Crystal record: Mn4CrSi3 (I4/mcm)

This crystal was modelled from Mo4CrSi3 (I4/mcm; itself a constructed crystal) by replacing Mo by Mn.

Method
Structure relaxed by r2SCAN in the program VASP. Relaxed separately: PBEsol (VASP) and the machine-learned potential SevenNet-0.

Computing times, on virtual CPUs of a shared Intel Xeon server
Method | k-points | One run
r2SCAN (VASP) | 7×7×7 | 50 min on 16 CPUs
PBEsol (VASP) | 7×7×7 | 3.3 min on 16 CPUs
SevenNet-0 | n/a | under 1 s on 1 CPU
One run is the wall time to compute the 16-atom cell from scratch, at fixed geometry with those k-points, plus any analysis of its bands, orbitals and charges, which differs between methods.

r2SCAN tends to overstate a metal's moments. The formation energy's elemental references include antiferromagnetic fcc Mn. Bulk Mn4CrSi3 was computed with parallel spins. At its relaxed geometry under PBEsol, one antiparallel start ends about 40 meV per magnetic atom higher, and no other order was tried. That test may not hold for r2SCAN, which finds much larger moments.

Structure
The crystal is tetragonal (I4/mcm). Its primitive cell in POSCAR format:
Mn4CrSi3
1.0
-4.6041 -2.3239 -4.6041
4.6041 -2.3239 4.6041
-4.6041 2.3239 4.6041
Si Cr Mn
6 2 8
Direct
0.75 0.75 0
0.25 0.25 0
0.1635 0.6635 0.8269
0.8365 0.3365 0.1731
0.6635 0.8365 0.5
0.3365 0.1635 0.5
0.25 0.75 0.5
0.75 0.25 0.5
0.7204 0.5782 0.2986
0.2796 0.4218 0.7014
0.5782 0.2796 0.8578
0.4218 0.7204 0.1422
0.7796 0.0782 0.8578
0.2204 0.9218 0.1422
0.9218 0.7796 0.7014
0.0782 0.2204 0.2986

Properties
Property | Method and value
Formation energy (eV/atom) | PBEsol gives −0.442, SevenNet-0 gives −0.392
Spin moment per atom (μB) | PBEsol gives 0.50
Volume per atom (Å³) | PBEsol gives 11.02, SevenNet-0 gives 11.82
Bulk modulus (GPa) | SevenNet-0 gives 157

Stability
At 0 K, SevenNet-0 finds no imaginary vibration at the zone centre.